Relaxed structures from a DFT study of Ta at the Σ13 (31-40)[0001] symmetric tilt grain boundary in hcp Ru

They can include metastable forms and reference structures, such as a clean host or a free molecule. Learned potentials proposed many of the starting structures, and made any amorphous part.

A periodic cell (143 Ru and 1 Ta atoms), relaxed in r2SCAN with the first 24 atoms held:
144
Lattice="8.5247 0 0 4.2623 9.7498 0 0 0 23.9904" pbc="T T T"
Ru 3.197 2.252 0.565
Ru 7.459 2.252 0.565
Ru 5.328 8.077 0.669
Ru 9.591 8.077 0.669
Ru 7.459 9.561 0.87
Ru 11.722 9.561 0.87
Ru 5.328 5.434 0.982
Ru 9.591 5.434 0.982
Ru 3.197 6.902 1.822
Ru 7.459 6.902 1.822
Ru 5.328 2.799 1.96
Ru 9.591 2.799 1.96
Ru 5.328 7.674 22.031
Ru 9.591 7.674 22.031
Ru 3.197 2.027 22.169
Ru 7.459 2.027 22.169
Ru 1.066 0.559 23.008
Ru 5.328 0.559 23.008
Ru 3.197 4.686 23.12
Ru 7.459 4.686 23.12
Ru 5.328 3.202 23.321
Ru 9.591 3.202 23.321
Ru 3.197 7.127 23.426
Ru 7.459 7.127 23.426
Ru 3.197 4.315 2.213
Ru 7.459 4.315 2.213
Ru 1.066 0.194 2.474
Ru 5.328 0.194 2.479
Ru 3.196 1.64 3.041
Ru 7.462 1.64 3.041
Ru 5.328 7.294 3.235
Ru 9.591 7.293 3.23
Ru 7.458 8.798 3.569
Ru 11.724 8.798 3.569
Ru 5.329 4.69 3.74
Ru 9.591 4.689 3.737
Ru 3.197 6.16 4.319
Ru 7.46 6.16 4.319
Ru 1.066 2.066 4.532
Ru 5.329 2.062 4.526
Ru 3.199 3.561 4.854
Ru 7.459 3.561 4.854
Ru 5.33 9.204 5.071
Ru 9.592 9.197 5.067
Ru 3.199 0.933 5.62
Ru 7.458 0.933 5.62
Ru 5.329 6.567 5.816
Ru 9.591 6.569 5.818
Ru 7.457 8.074 6.168
Ru 11.727 8.074 6.169
Ru 5.329 3.956 6.368
Ru 9.592 3.962 6.37
Ru 3.201 5.438 6.909
Ru 7.456 5.438 6.909
Ru 1.067 1.32 7.131
Ru 5.33 1.327 7.131
Ru 3.199 2.828 7.46
Ru 7.46 2.828 7.46
Ru 9.592 8.493 7.647
Ru 5.329 8.492 7.669
Ru 3.2 0.193 8.254
Ru 7.458 0.193 8.254
Ru 5.33 5.814 8.416
Ru 9.592 5.799 8.4
Ru 3.225 7.328 8.749
Ru 7.435 7.328 8.748
Ru 9.592 3.244 8.959
Ru 5.329 3.253 8.951
Ru 3.193 4.703 9.502
Ru 7.465 4.703 9.501
Ru 1.068 0.588 9.754
Ru 5.33 0.627 9.767
Ru 3.191 2.093 10.034
Ru 7.47 2.093 10.034
Ru 5.33 7.724 10.175
Ta 9.592 7.829 10.185
Ru 7.387 9.232 11.041
Ru 11.795 9.233 11.039
Ru 5.33 5.034 11.102
Ru 9.592 5.079 11.1
Ru 3.253 6.535 11.341
Ru 7.406 6.535 11.341
Ru 5.331 2.625 11.441
Ru 9.593 2.632 11.442
Ru 5.33 7.515 12.571
Ru 9.594 7.459 12.597
Ru 3.197 1.673 12.671
Ru 7.463 1.673 12.672
Ru 5.33 0.166 12.836
Ru 1.067 0.202 12.905
Ru 3.2 4.303 12.985
Ru 7.457 4.303 12.985
Ru 5.329 2.825 13.826
Ru 9.592 2.836 13.828
Ru 3.209 6.932 13.965
Ru 7.452 6.932 13.964
Ru 5.33 5.42 14.216
Ru 9.592 5.411 14.23
Ru 7.468 9.542 14.477
Ru 11.716 9.542 14.477
Ru 5.33 8.103 15.048
Ru 9.592 8.09 15.052
Ru 3.198 2.446 15.24
Ru 7.46 2.446 15.24
Ru 1.067 0.941 15.578
Ru 5.329 0.937 15.576
Ru 3.2 5.051 15.749
Ru 7.459 5.051 15.749
Ru 5.329 3.583 16.32
Ru 9.591 3.584 16.326
Ru 7.458 7.686 16.536
Ru 11.725 7.687 16.536
Ru 5.329 6.183 16.862
Ru 9.591 6.183 16.864
Ru 3.198 0.547 17.076
Ru 7.459 0.547 17.076
Ru 5.329 8.817 17.624
Ru 9.591 8.814 17.619
Ru 3.199 3.182 17.82
Ru 7.46 3.181 17.82
Ru 1.067 1.675 18.179
Ru 5.329 1.674 18.176
Ru 3.198 5.792 18.374
Ru 7.46 5.792 18.374
Ru 5.329 4.311 18.918
Ru 9.592 4.31 18.918
Ru 7.462 8.425 19.134
Ru 11.722 8.425 19.134
Ru 5.329 6.922 19.463
Ru 9.591 6.921 19.464
Ru 3.198 1.272 19.673
Ru 7.459 1.273 19.673
Ru 5.329 9.556 20.25
Ru 9.591 9.558 20.252
Ru 3.198 3.917 20.417
Ru 7.46 3.917 20.417
Ru 1.066 2.409 20.757
Ru 5.329 2.41 20.756
Ru 3.197 6.51 20.954
Ru 7.459 6.51 20.953
Ru 5.328 5.066 21.512
Ru 9.591 5.067 21.512
Ru 7.46 9.188 21.777
Ru 11.722 9.188 21.777

A slab (143 Ru and 1 Ta atoms, net moment 2.4 μB), relaxed in r2SCAN with the first 24 atoms held:
144
Lattice="8.5247 0 0 4.2623 9.7498 0 0 0 35.93" pbc="T T F"
Ru 5.33 7.684 16.009
Ru 9.592 7.684 16.009
Ru 3.198 2.045 16.14
Ru 7.461 2.045 16.14
Ru 1.067 0.569 16.972
Ru 5.33 0.569 16.972
Ru 3.198 4.705 17.089
Ru 7.461 4.705 17.089
Ru 5.33 3.214 17.297
Ru 9.592 3.214 17.297
Ru 3.198 7.139 17.406
Ru 7.461 7.139 17.406
Ru 3.198 2.265 18.526
Ru 7.461 2.265 18.526
Ru 5.33 8.091 18.634
Ru 9.592 8.091 18.634
Ru 7.461 9.581 18.842
Ru 11.723 9.581 18.842
Ru 5.33 5.447 18.957
Ru 9.592 5.447 18.957
Ru 3.198 6.922 19.791
Ru 7.461 6.922 19.791
Ru 5.33 2.812 19.922
Ru 9.592 2.812 19.922
Ru 5.328 7.522 6.5
Ru 9.591 7.522 6.499
Ru 3.197 1.688 6.7
Ru 7.46 1.688 6.7
Ru 1.067 0.05 7.06
Ru 5.329 0.05 7.06
Ru 3.198 4.258 7.247
Ru 7.46 4.258 7.247
Ru 5.329 2.835 7.649
Ru 9.591 2.835 7.649
Ru 3.196 6.953 7.862
Ru 7.459 6.953 7.862
Ru 5.329 5.445 8.273
Ru 9.592 5.445 8.273
Ru 7.46 9.543 8.494
Ru 11.722 9.543 8.494
Ru 5.329 8.072 8.981
Ru 9.591 8.072 8.981
Ru 3.198 2.462 9.142
Ru 7.46 2.462 9.142
Ru 1.067 0.969 9.569
Ru 5.329 0.969 9.569
Ru 3.198 5.079 9.764
Ru 7.461 5.079 9.764
Ru 5.329 3.585 10.224
Ru 9.591 3.585 10.224
Ru 7.46 7.689 10.482
Ru 11.723 7.689 10.482
Ru 5.329 6.186 10.864
Ru 9.592 6.186 10.864
Ru 3.198 0.563 11.079
Ru 7.46 0.563 11.079
Ru 5.329 8.827 11.578
Ru 9.591 8.827 11.578
Ru 3.198 3.193 11.772
Ru 7.46 3.193 11.772
Ru 1.067 1.683 12.152
Ru 5.329 1.683 12.152
Ru 3.198 5.81 12.367
Ru 7.46 5.81 12.367
Ru 5.329 4.322 12.873
Ru 9.591 4.322 12.872
Ru 7.46 8.441 13.09
Ru 11.722 8.441 13.09
Ru 5.329 6.936 13.441
Ru 9.591 6.936 13.441
Ru 3.198 1.294 13.648
Ru 7.46 1.294 13.648
Ru 5.329 9.572 14.222
Ru 9.592 9.572 14.222
Ru 3.198 3.932 14.377
Ru 7.46 3.932 14.377
Ru 1.067 2.425 14.73
Ru 5.33 2.425 14.73
Ru 3.198 6.528 14.931
Ru 7.46 6.528 14.931
Ru 5.329 5.077 15.479
Ru 9.592 5.077 15.479
Ru 7.461 9.199 15.753
Ru 11.723 9.198 15.753
Ru 3.198 4.325 20.172
Ru 7.46 4.326 20.175
Ru 1.067 0.205 20.454
Ru 5.329 0.205 20.454
Ru 3.198 1.653 20.998
Ru 7.46 1.656 21
Ru 5.329 7.303 21.198
Ru 9.592 7.303 21.199
Ru 7.46 8.81 21.557
Ru 11.722 8.811 21.553
Ru 5.329 4.698 21.71
Ru 9.591 4.698 21.71
Ru 3.198 6.172 22.282
Ru 7.46 6.169 22.282
Ru 1.068 2.064 22.49
Ru 5.328 2.064 22.49
Ru 3.198 3.569 22.849
Ru 7.46 3.567 22.846
Ru 5.328 9.196 23.059
Ru 9.591 9.197 23.058
Ru 3.198 0.935 23.57
Ru 7.46 0.935 23.56
Ru 5.327 6.559 23.776
Ru 9.594 6.559 23.776
Ru 7.46 8.063 24.155
Ru 11.722 8.067 24.165
Ru 5.323 3.956 24.363
Ru 9.597 3.956 24.363
Ru 3.198 5.434 24.837
Ru 7.46 5.437 24.839
Ru 1.066 1.319 25.067
Ru 5.33 1.319 25.066
Ru 3.198 2.816 25.449
Ru 7.46 2.817 25.438
Ru 5.328 8.463 25.703
Ru 9.591 8.463 25.704
Ru 3.198 0.202 26.164
Ru 7.46 0.213 26.168
Ru 5.341 5.851 26.357
Ru 9.579 5.851 26.358
Ru 7.46 7.342 26.798
Ru 11.722 7.348 26.802
Ru 5.365 3.174 26.968
Ru 9.554 3.174 26.968
Ru 7.459 4.673 27.413
Ta 3.198 4.699 27.577
Ru 1.063 0.564 27.655
Ru 5.334 0.564 27.655
Ru 3.197 2.02 28.074
Ru 7.46 2.079 28.1
Ru 5.32 7.705 28.284
Ru 9.6 7.705 28.285
Ru 7.46 9.133 28.678
Ru 11.722 9.156 28.686
Ru 5.389 4.963 28.93
Ru 9.53 4.964 28.929
Ru 7.46 6.605 29.239
Ru 3.198 6.615 29.298
Ru 5.32 2.641 29.435
Ru 9.601 2.642 29.435

A slab (144 Ru and 1 Ta atoms, net moment 2.6 μB), relaxed in r2SCAN with the first 24 atoms held:
145
Lattice="8.5247 0 0 4.2623 9.7498 0 0 0 35.93" pbc="T T F"
Ru 5.33 7.684 16.009
Ru 9.592 7.684 16.009
Ru 3.198 2.045 16.14
Ru 7.461 2.045 16.14
Ru 1.067 0.569 16.972
Ru 5.33 0.569 16.972
Ru 3.198 4.705 17.089
Ru 7.461 4.705 17.089
Ru 5.33 3.214 17.297
Ru 9.592 3.214 17.297
Ru 3.198 7.139 17.406
Ru 7.461 7.139 17.406
Ru 3.198 2.265 18.526
Ru 7.461 2.265 18.526
Ru 5.33 8.091 18.634
Ru 9.592 8.091 18.634
Ru 7.461 9.581 18.842
Ru 11.723 9.581 18.842
Ru 5.33 5.447 18.957
Ru 9.592 5.447 18.957
Ru 3.198 6.922 19.791
Ru 7.461 6.922 19.791
Ru 5.33 2.812 19.922
Ru 9.592 2.812 19.922
Ta 7.462 8.776 6.01
Ru 5.305 7.404 6.44
Ru 9.613 7.402 6.44
Ru 7.461 1.676 6.688
Ru 3.198 1.758 6.652
Ru 1.069 0.129 7.026
Ru 5.323 0.129 7.025
Ru 3.197 4.293 7.247
Ru 7.459 4.255 7.265
Ru 5.311 2.842 7.651
Ru 9.608 2.84 7.65
Ru 7.459 6.911 7.833
Ru 3.197 6.926 7.89
Ru 5.332 5.448 8.289
Ru 9.588 5.448 8.288
Ru 11.721 9.544 8.512
Ru 7.46 9.567 8.499
Ru 5.331 8.075 8.93
Ru 9.588 8.075 8.93
Ru 3.197 2.446 9.143
Ru 7.46 2.446 9.132
Ru 1.067 0.962 9.567
Ru 5.327 0.963 9.567
Ru 3.198 5.076 9.786
Ru 7.461 5.051 9.794
Ru 5.325 3.57 10.23
Ru 9.595 3.57 10.231
Ru 7.46 7.694 10.459
Ru 11.722 7.687 10.467
Ru 5.336 6.187 10.865
Ru 9.585 6.187 10.864
Ru 3.198 0.571 11.103
Ru 7.46 0.558 11.077
Ru 5.331 8.824 11.564
Ru 9.588 8.824 11.564
Ru 3.198 3.189 11.779
Ru 7.46 3.191 11.773
Ru 1.062 1.685 12.159
Ru 5.334 1.685 12.159
Ru 3.197 5.814 12.366
Ru 7.46 5.814 12.37
Ru 5.327 4.325 12.873
Ru 9.592 4.325 12.872
Ru 7.46 8.437 13.086
Ru 11.722 8.44 13.084
Ru 5.329 6.937 13.44
Ru 9.591 6.937 13.441
Ru 3.197 1.288 13.648
Ru 7.46 1.288 13.651
Ru 5.328 9.567 14.217
Ru 9.592 9.567 14.218
Ru 3.198 3.933 14.376
Ru 7.46 3.931 14.376
Ru 1.067 2.421 14.728
Ru 5.33 2.421 14.729
Ru 3.198 6.527 14.931
Ru 7.46 6.526 14.932
Ru 5.329 5.076 15.478
Ru 9.592 5.076 15.478
Ru 7.46 9.2 15.749
Ru 11.723 9.199 15.749
Ru 3.198 4.327 20.178
Ru 7.46 4.327 20.178
Ru 1.067 0.204 20.452
Ru 5.329 0.204 20.453
Ru 3.198 1.655 21
Ru 7.46 1.655 21.001
Ru 5.33 7.301 21.201
Ru 9.592 7.301 21.202
Ru 7.46 8.809 21.554
Ru 11.722 8.809 21.554
Ru 5.329 4.699 21.71
Ru 9.591 4.699 21.71
Ru 3.198 6.17 22.283
Ru 7.46 6.17 22.283
Ru 1.067 2.063 22.49
Ru 5.329 2.063 22.49
Ru 3.198 3.568 22.841
Ru 7.46 3.568 22.841
Ru 5.329 9.199 23.059
Ru 9.591 9.199 23.059
Ru 3.198 0.937 23.564
Ru 7.46 0.937 23.564
Ru 5.329 6.56 23.779
Ru 9.592 6.56 23.779
Ru 7.46 8.07 24.159
Ru 11.722 8.07 24.159
Ru 5.329 3.954 24.353
Ru 9.591 3.954 24.353
Ru 3.198 5.44 24.853
Ru 7.46 5.44 24.853
Ru 1.067 1.313 25.067
Ru 5.329 1.313 25.067
Ru 3.198 2.816 25.449
Ru 7.46 2.816 25.449
Ru 5.329 8.462 25.707
Ru 9.591 8.462 25.707
Ru 3.198 0.206 26.167
Ru 7.461 0.206 26.168
Ru 5.329 5.846 26.362
Ru 9.591 5.846 26.362
Ru 7.46 7.339 26.79
Ru 11.723 7.339 26.79
Ru 5.329 3.2 26.95
Ru 9.591 3.2 26.95
Ru 3.197 4.67 27.437
Ru 7.46 4.67 27.437
Ru 1.067 0.572 27.658
Ru 5.329 0.572 27.658
Ru 3.196 2.08 28.069
Ru 7.459 2.08 28.069
Ru 5.329 7.712 28.282
Ru 9.591 7.712 28.282
Ru 7.46 9.136 28.684
Ru 11.722 9.135 28.684
Ru 5.329 4.927 28.871
Ru 9.591 4.927 28.871
Ru 3.197 6.565 29.231
Ru 7.46 6.565 29.231
Ru 5.328 2.649 29.432
Ru 9.591 2.649 29.432

A slab (143 Ru and 1 Ta atoms, net moment 2.4 μB), relaxed in r2SCAN with the first 24 atoms held:
144
Lattice="8.5247 0 0 4.2623 9.7498 0 0 0 35.93" pbc="T T F"
Ru 5.33 7.684 16.009
Ru 9.592 7.684 16.009
Ru 3.198 2.045 16.14
Ru 7.461 2.045 16.14
Ru 1.067 0.569 16.972
Ru 5.33 0.569 16.972
Ru 3.198 4.705 17.089
Ru 7.461 4.705 17.089
Ru 5.33 3.214 17.297
Ru 9.592 3.214 17.297
Ru 3.198 7.139 17.406
Ru 7.461 7.139 17.406
Ru 3.198 2.265 18.526
Ru 7.461 2.265 18.526
Ru 5.33 8.091 18.634
Ru 9.592 8.091 18.634
Ru 7.461 9.581 18.842
Ru 11.723 9.581 18.842
Ru 5.33 5.447 18.957
Ru 9.592 5.447 18.957
Ru 3.198 6.922 19.791
Ru 7.461 6.922 19.791
Ru 5.33 2.812 19.922
Ru 9.592 2.812 19.922
Ru 5.328 7.522 6.499
Ru 9.589 7.522 6.499
Ru 3.197 1.688 6.7
Ru 7.46 1.688 6.7
Ru 1.067 0.05 7.06
Ru 5.329 0.05 7.06
Ru 3.198 4.258 7.247
Ru 7.46 4.258 7.247
Ru 5.329 2.834 7.649
Ru 9.591 2.834 7.649
Ru 3.197 6.953 7.862
Ru 7.459 6.953 7.862
Ru 5.329 5.445 8.273
Ru 9.592 5.445 8.272
Ru 7.46 9.542 8.494
Ru 11.722 9.542 8.494
Ru 5.329 8.072 8.981
Ru 9.591 8.072 8.981
Ru 3.198 2.462 9.142
Ru 7.46 2.462 9.142
Ru 1.067 0.969 9.569
Ru 5.329 0.969 9.569
Ru 3.198 5.079 9.764
Ru 7.461 5.079 9.764
Ru 5.329 3.585 10.224
Ru 9.591 3.585 10.224
Ru 7.46 7.688 10.482
Ru 11.723 7.688 10.482
Ru 5.329 6.185 10.864
Ru 9.592 6.185 10.864
Ru 3.198 0.563 11.079
Ru 7.46 0.563 11.078
Ru 5.329 8.827 11.578
Ru 9.591 8.827 11.578
Ru 3.198 3.193 11.772
Ru 7.46 3.193 11.772
Ru 1.067 1.683 12.152
Ru 5.329 1.683 12.152
Ru 3.198 5.81 12.367
Ru 7.46 5.81 12.367
Ru 5.329 4.322 12.873
Ru 9.591 4.322 12.872
Ru 7.46 8.441 13.09
Ru 11.722 8.441 13.09
Ru 5.329 6.936 13.441
Ru 9.591 6.936 13.441
Ru 3.198 1.293 13.648
Ru 7.46 1.294 13.648
Ru 5.329 9.572 14.221
Ru 9.591 9.572 14.221
Ru 3.198 3.932 14.377
Ru 7.46 3.932 14.377
Ru 1.067 2.425 14.729
Ru 5.33 2.425 14.73
Ru 3.198 6.527 14.931
Ru 7.46 6.527 14.931
Ru 5.329 5.077 15.479
Ru 9.592 5.077 15.479
Ru 7.46 9.2 15.752
Ru 11.723 9.199 15.752
Ru 3.198 4.325 20.188
Ru 7.461 4.326 20.18
Ru 1.067 0.204 20.451
Ru 5.329 0.204 20.451
Ru 3.198 1.653 21
Ru 7.46 1.655 21.001
Ru 5.329 7.304 21.202
Ru 9.592 7.304 21.202
Ru 7.46 8.808 21.552
Ru 11.722 8.808 21.553
Ru 5.33 4.702 21.71
Ru 9.59 4.701 21.71
Ru 3.198 6.172 22.278
Ru 7.46 6.174 22.285
Ru 1.068 2.066 22.491
Ru 5.328 2.066 22.491
Ru 3.198 3.571 22.84
Ru 7.46 3.569 22.842
Ru 5.329 9.203 23.06
Ru 9.591 9.203 23.06
Ru 3.198 0.942 23.572
Ru 7.46 0.941 23.564
Ru 5.33 6.556 23.777
Ru 9.591 6.556 23.777
Ru 7.46 8.073 24.166
Ru 11.723 8.074 24.158
Ru 5.325 3.951 24.356
Ru 9.595 3.951 24.356
Ru 3.198 5.439 24.849
Ru 7.46 5.436 24.853
Ru 1.075 1.31 25.078
Ru 5.322 1.31 25.078
Ru 7.46 2.812 25.436
Ru 3.198 2.81 25.454
Ru 5.333 8.462 25.703
Ru 9.587 8.462 25.704
Ru 7.46 0.191 26.144
Ru 3.198 0.215 26.158
Ru 5.33 5.848 26.36
Ru 9.59 5.847 26.36
Ru 7.46 7.34 26.79
Ru 11.722 7.347 26.779
Ru 5.354 3.218 26.963
Ru 9.564 3.218 26.963
Ru 3.198 4.704 27.415
Ru 7.46 4.675 27.44
Ru 1.043 0.566 27.661
Ru 5.353 0.566 27.66
Ru 7.459 2.066 28.042
Ta 3.197 2.156 28.285
Ru 5.329 7.71 28.282
Ru 9.591 7.709 28.282
Ru 7.46 9.119 28.69
Ru 11.722 9.131 28.689
Ru 5.333 4.934 28.876
Ru 9.586 4.935 28.875
Ru 3.197 6.571 29.232
Ru 7.46 6.56 29.235
Ru 5.431 2.643 29.497
Ru 9.489 2.644 29.497

A slab (143 Ru and 1 Ta atoms, net moment 3.1 μB), relaxed in r2SCAN with the first 24 atoms held:
144
Lattice="8.5247 0 0 4.2623 9.7498 0 0 0 35.93" pbc="T T F"
Ru 5.33 7.684 16.009
Ru 9.592 7.684 16.009
Ru 3.198 2.045 16.14
Ru 7.461 2.045 16.14
Ru 1.067 0.569 16.972
Ru 5.33 0.569 16.972
Ru 3.198 4.705 17.089
Ru 7.461 4.705 17.089
Ru 5.33 3.214 17.297
Ru 9.592 3.214 17.297
Ru 3.198 7.139 17.406
Ru 7.461 7.139 17.406
Ru 3.198 2.265 18.526
Ru 7.461 2.265 18.526
Ru 5.33 8.091 18.634
Ru 9.592 8.091 18.634
Ru 7.461 9.581 18.842
Ru 11.723 9.581 18.842
Ru 5.33 5.447 18.957
Ru 9.592 5.447 18.957
Ru 3.198 6.922 19.791
Ru 7.461 6.922 19.791
Ru 5.33 2.812 19.922
Ru 9.592 2.812 19.922
Ru 5.328 7.522 6.499
Ru 9.591 7.522 6.499
Ru 3.197 1.688 6.7
Ru 7.46 1.688 6.7
Ru 1.067 0.05 7.06
Ru 5.329 0.05 7.06
Ru 3.198 4.258 7.247
Ru 7.46 4.258 7.247
Ru 5.329 2.834 7.649
Ru 9.591 2.834 7.649
Ru 3.196 6.953 7.862
Ru 7.459 6.953 7.862
Ru 5.329 5.445 8.272
Ru 9.592 5.445 8.272
Ru 7.46 9.542 8.494
Ru 11.722 9.542 8.494
Ru 5.329 8.072 8.981
Ru 9.591 8.072 8.981
Ru 3.198 2.462 9.142
Ru 7.46 2.462 9.142
Ru 1.067 0.969 9.569
Ru 5.329 0.969 9.569
Ru 3.198 5.078 9.764
Ru 7.461 5.079 9.764
Ru 5.329 3.585 10.224
Ru 9.591 3.585 10.224
Ru 7.46 7.688 10.482
Ru 11.723 7.688 10.482
Ru 5.329 6.185 10.864
Ru 9.592 6.185 10.864
Ru 3.198 0.563 11.078
Ru 7.46 0.563 11.078
Ru 5.329 8.827 11.577
Ru 9.591 8.827 11.577
Ru 3.198 3.193 11.772
Ru 7.46 3.193 11.772
Ru 1.067 1.683 12.152
Ru 5.329 1.683 12.152
Ru 3.198 5.81 12.367
Ru 7.46 5.81 12.367
Ru 5.329 4.322 12.872
Ru 9.591 4.322 12.872
Ru 7.46 8.441 13.09
Ru 11.722 8.441 13.09
Ru 5.329 6.936 13.441
Ru 9.591 6.936 13.441
Ru 3.198 1.293 13.648
Ru 7.46 1.294 13.648
Ru 5.329 9.572 14.222
Ru 9.592 9.572 14.222
Ru 3.198 3.932 14.377
Ru 7.46 3.932 14.376
Ru 1.067 2.424 14.729
Ru 5.33 2.424 14.73
Ru 3.198 6.528 14.93
Ru 7.46 6.527 14.931
Ru 5.33 5.077 15.479
Ru 9.592 5.077 15.479
Ru 7.46 9.199 15.752
Ru 11.723 9.199 15.753
Ru 3.198 4.326 20.179
Ru 7.461 4.326 20.179
Ru 1.068 0.203 20.455
Ru 5.328 0.203 20.456
Ru 3.198 1.653 20.999
Ru 7.46 1.654 21.005
Ru 5.329 7.302 21.201
Ru 9.593 7.302 21.201
Ru 7.46 8.808 21.557
Ru 11.723 8.808 21.552
Ru 5.33 4.701 21.708
Ru 9.591 4.701 21.709
Ru 3.198 6.17 22.279
Ru 7.46 6.174 22.284
Ru 1.069 2.066 22.489
Ru 5.327 2.066 22.489
Ru 3.198 3.571 22.846
Ru 7.46 3.57 22.839
Ru 5.327 9.2 23.058
Ru 9.593 9.2 23.058
Ru 3.198 0.935 23.563
Ru 7.46 0.942 23.554
Ru 5.328 6.561 23.778
Ru 9.593 6.561 23.777
Ru 7.46 8.07 24.164
Ru 11.723 8.073 24.172
Ru 5.329 3.951 24.354
Ru 9.591 3.951 24.354
Ru 3.198 5.432 24.847
Ru 7.46 5.441 24.849
Ru 1.065 1.312 25.063
Ru 5.331 1.311 25.063
Ru 3.198 2.811 25.448
Ru 7.46 2.816 25.443
Ru 5.327 8.461 25.72
Ru 9.593 8.461 25.72
Ru 3.198 0.195 26.168
Ru 7.46 0.188 26.159
Ru 5.326 5.847 26.359
Ru 9.594 5.848 26.359
Ru 7.46 7.34 26.79
Ru 11.723 7.346 26.777
Ru 5.332 3.202 26.944
Ru 9.588 3.202 26.944
Ru 3.197 4.667 27.427
Ru 7.46 4.671 27.435
Ru 1.066 0.574 27.676
Ru 5.33 0.574 27.676
Ru 3.197 2.089 28.084
Ru 7.459 2.118 28.082
Ru 5.327 7.704 28.289
Ru 9.593 7.704 28.288
Ru 7.46 9.121 28.684
Ta 11.723 9.185 28.763
Ru 5.324 4.926 28.872
Ru 9.596 4.927 28.873
Ru 7.46 6.533 29.24
Ru 3.198 6.497 29.264
Ru 5.319 2.649 29.43
Ru 9.6 2.65 29.43

A slab (143 Ru and 1 Ta atoms, net moment 2.7 μB), relaxed in r2SCAN with the first 24 atoms held:
144
Lattice="8.5247 0 0 4.2623 9.7498 0 0 0 35.93" pbc="T T F"
Ru 5.33 7.684 16.009
Ru 9.592 7.684 16.009
Ru 3.198 2.045 16.14
Ru 7.461 2.045 16.14
Ru 1.067 0.569 16.972
Ru 5.33 0.569 16.972
Ru 3.198 4.705 17.089
Ru 7.461 4.705 17.089
Ru 5.33 3.214 17.297
Ru 9.592 3.214 17.297
Ru 3.198 7.139 17.406
Ru 7.461 7.139 17.406
Ru 3.198 2.265 18.526
Ru 7.461 2.265 18.526
Ru 5.33 8.091 18.634
Ru 9.592 8.091 18.634
Ru 7.461 9.581 18.842
Ru 11.723 9.581 18.842
Ru 5.33 5.447 18.957
Ru 9.592 5.447 18.957
Ru 3.198 6.922 19.791
Ru 7.461 6.922 19.791
Ru 5.33 2.812 19.922
Ru 9.592 2.812 19.922
Ru 5.328 7.522 6.499
Ru 9.591 7.522 6.499
Ru 3.197 1.688 6.7
Ru 7.46 1.688 6.7
Ru 1.067 0.05 7.06
Ru 5.329 0.05 7.06
Ru 3.198 4.258 7.247
Ru 7.46 4.258 7.247
Ru 5.329 2.834 7.649
Ru 9.591 2.834 7.649
Ru 3.196 6.953 7.862
Ru 7.459 6.953 7.862
Ru 5.33 5.445 8.272
Ru 9.592 5.445 8.272
Ru 7.46 9.542 8.494
Ru 11.722 9.542 8.494
Ru 5.329 8.072 8.981
Ru 9.591 8.072 8.981
Ru 3.198 2.462 9.142
Ru 7.46 2.462 9.142
Ru 1.067 0.969 9.569
Ru 5.329 0.969 9.569
Ru 3.198 5.079 9.764
Ru 7.461 5.079 9.764
Ru 5.329 3.585 10.224
Ru 9.591 3.585 10.224
Ru 7.46 7.688 10.482
Ru 11.723 7.688 10.482
Ru 5.33 6.185 10.864
Ru 9.592 6.185 10.864
Ru 3.198 0.563 11.078
Ru 7.46 0.563 11.078
Ru 5.329 8.827 11.577
Ru 9.591 8.827 11.577
Ru 3.198 3.193 11.771
Ru 7.46 3.193 11.772
Ru 1.067 1.683 12.152
Ru 5.329 1.683 12.152
Ru 3.198 5.81 12.367
Ru 7.46 5.81 12.367
Ru 5.329 4.322 12.872
Ru 9.591 4.322 12.872
Ru 7.46 8.441 13.09
Ru 11.722 8.441 13.09
Ru 5.329 6.936 13.441
Ru 9.592 6.936 13.441
Ru 3.198 1.294 13.648
Ru 7.46 1.294 13.648
Ru 5.329 9.572 14.221
Ru 9.592 9.572 14.221
Ru 3.198 3.932 14.377
Ru 7.46 3.932 14.377
Ru 1.067 2.425 14.73
Ru 5.33 2.425 14.73
Ru 3.198 6.528 14.931
Ru 7.46 6.528 14.931
Ru 5.33 5.077 15.479
Ru 9.591 5.077 15.478
Ru 7.46 9.199 15.752
Ru 11.723 9.198 15.752
Ru 3.198 4.326 20.174
Ru 7.46 4.326 20.175
Ru 1.068 0.208 20.449
Ru 5.328 0.208 20.45
Ru 3.198 1.661 21.005
Ru 7.46 1.659 21.001
Ru 5.329 7.303 21.202
Ru 9.592 7.302 21.203
Ru 11.722 8.814 21.55
Ru 7.46 8.81 21.553
Ru 5.33 4.7 21.709
Ru 9.591 4.7 21.709
Ru 3.198 6.17 22.286
Ru 7.46 6.173 22.287
Ru 1.066 2.061 22.492
Ru 5.33 2.061 22.493
Ru 3.198 3.564 22.843
Ru 7.46 3.572 22.838
Ru 5.33 9.201 23.056
Ru 9.59 9.201 23.057
Ru 3.198 0.936 23.566
Ru 7.46 0.937 23.569
Ru 5.328 6.564 23.792
Ru 9.594 6.565 23.792
Ru 7.46 8.065 24.15
Ru 11.723 8.072 24.138
Ru 5.329 3.957 24.352
Ru 9.59 3.956 24.352
Ru 3.198 5.425 24.834
Ru 7.46 5.44 24.851
Ru 1.07 1.322 25.067
Ru 5.326 1.322 25.067
Ru 7.46 2.826 25.445
Ru 3.198 2.822 25.453
Ru 5.354 8.479 25.701
Ru 9.565 8.479 25.701
Ru 3.198 0.223 26.19
Ru 7.461 0.245 26.187
Ru 5.351 5.825 26.375
Ru 9.569 5.826 26.375
Ru 7.46 7.342 26.803
Ta 11.722 7.333 26.804
Ru 5.327 3.193 26.952
Ru 9.593 3.193 26.952
Ru 3.197 4.658 27.489
Ru 7.46 4.656 27.464
Ru 1.062 0.563 27.669
Ru 5.334 0.563 27.67
Ru 3.197 2.071 28.083
Ru 7.459 2.086 28.083
Ru 5.343 7.723 28.327
Ru 9.578 7.723 28.327
Ru 7.46 9.173 28.696
Ru 11.723 9.164 28.719
Ru 5.338 4.92 28.882
Ru 9.582 4.919 28.883
Ru 3.197 6.54 29.278
Ru 7.46 6.545 29.251
Ru 5.336 2.639 29.438
Ru 9.584 2.638 29.438
